Relaxed structures: Ni3InSn2

In Ni3InSn2, every In atom was replaced by Cu, Sb or Au. Each began in the structure of Ni3InSn2, and the atoms and the lattice relaxed within its symmetry.

Ni3InSn2 (P6/mmm), relaxed in N12 (VASP):
{"group": "P6/mmm", "cell": {"a": 5.255, "c": 4.196}, "sites": [["In", "1a", 0, 0, 0], ["Ni", "3f", 0, 0.5, 0], ["Sn", "2d", "1/3", "2/3", 0.5]]}

Ni3InSn2 (P6/mmm), relaxed in LDA (SIESTA):
{"group": "P6/mmm", "cell": {"a": 5.187, "c": 4.18}, "sites": [["In", "1a", 0, 0, 0], ["Ni", "3f", 0, 0.5, 0], ["Sn", "2d", "1/3", "2/3", 0.5]]}

Ni3CuSn2 (P6/mmm), relaxed in PBEsol (our DFT code):
{"group": "P6/mmm", "cell": {"a": 5.069, "c": 4.225}, "sites": [["Cu", "1a", 0, 0, 0], ["Ni", "3f", 0, 0.5, 0], ["Sn", "2d", "1/3", "2/3", 0.5]]}

Ni3CuSn2 (P6/mmm), relaxed in N12 (VASP):
{"group": "P6/mmm", "cell": {"a": 5.091, "c": 4.2}, "sites": [["Cu", "1a", 0, 0, 0], ["Ni", "3f", 0, 0.5, 0], ["Sn", "2d", "1/3", "2/3", 0.5]]}

Ni3CuSn2 (P6/mmm), relaxed in LDA (SIESTA):
{"group": "P6/mmm", "cell": {"a": 4.991, "c": 4.187}, "sites": [["Cu", "1a", 0, 0, 0], ["Ni", "3f", 0, 0.5, 0], ["Sn", "2d", "1/3", "2/3", 0.5]]}

Ni3SbSn2 (P6/mmm), unstable to distortion according to a learned potential, relaxed in PBEsol (our DFT code):
{"group": "P6/mmm", "cell": {"a": 5.253, "c": 4.235}, "sites": [["Ni", "3f", 0, 0.5, 0], ["Sb", "1a", 0, 0, 0], ["Sn", "2d", "1/3", "2/3", 0.5]]}

Ni3SbSn2 (P6/mmm), unstable to distortion according to a learned potential, relaxed in N12 (VASP):
{"group": "P6/mmm", "cell": {"a": 5.232, "c": 4.221}, "sites": [["Ni", "3f", 0, 0.5, 0], ["Sb", "1a", 0, 0, 0], ["Sn", "2d", "1/3", "2/3", 0.5]]}

Ni3SbSn2 (P6/mmm), unstable to distortion according to a learned potential, relaxed in LDA (SIESTA):
{"group": "P6/mmm", "cell": {"a": 5.217, "c": 4.176}, "sites": [["Ni", "3f", 0, 0.5, 0], ["Sb", "1a", 0, 0, 0], ["Sn", "2d", "1/3", "2/3", 0.5]]}

Ni3AuSn2 (P6/mmm), relaxed in N12 (VASP):
{"group": "P6/mmm", "cell": {"a": 5.22, "c": 4.161}, "sites": [["Au", "1a", 0, 0, 0], ["Ni", "3f", 0, 0.5, 0], ["Sn", "2d", "1/3", "2/3", 0.5]]}

Ni3AuSn2 (P6/mmm), relaxed in LDA (SIESTA):
{"group": "P6/mmm", "cell": {"a": 5.129, "c": 4.148}, "sites": [["Au", "1a", 0, 0, 0], ["Ni", "3f", 0, 0.5, 0], ["Sn", "2d", "1/3", "2/3", 0.5]]}

Ni3AuSn2 (P6/mmm), held on the lattice of Ni3InSn2, spin-polarized, relaxed in r2SCAN (our DFT code):
{"group": "P6/mmm", "cell": {"a": 5.277, "c": 4.23}, "sites": [["Au", "1a", 0, 0, 0], ["Ni", "3f", 0, 0.5, 0], ["Sn", "2d", "1/3", "2/3", 0.5]]}

Ni3AuSn2 (P6/mmm), held on the lattice of Ni3InSn2, spin-polarized, relaxed in PBEsol (our DFT code):
{"group": "P6/mmm", "cell": {"a": 5.251, "c": 4.216}, "sites": [["Au", "1a", 0, 0, 0], ["Ni", "3f", 0, 0.5, 0], ["Sn", "2d", "1/3", "2/3", 0.5]]}

Ni3AuSn2 (P6/mmm), held on the lattice of Ni3InSn2, spin-polarized, relaxed in N12 (VASP):
{"group": "P6/mmm", "cell": {"a": 5.255, "c": 4.196}, "sites": [["Au", "1a", 0, 0, 0], ["Ni", "3f", 0, 0.5, 0], ["Sn", "2d", "1/3", "2/3", 0.5]]}

Ni3AuSn2 (P6/mmm), held on the lattice of Ni3InSn2, spin-polarized, relaxed in LDA (SIESTA):
{"group": "P6/mmm", "cell": {"a": 5.187, "c": 4.18}, "sites": [["Au", "1a", 0, 0, 0], ["Ni", "3f", 0, 0.5, 0], ["Sn", "2d", "1/3", "2/3", 0.5]]}
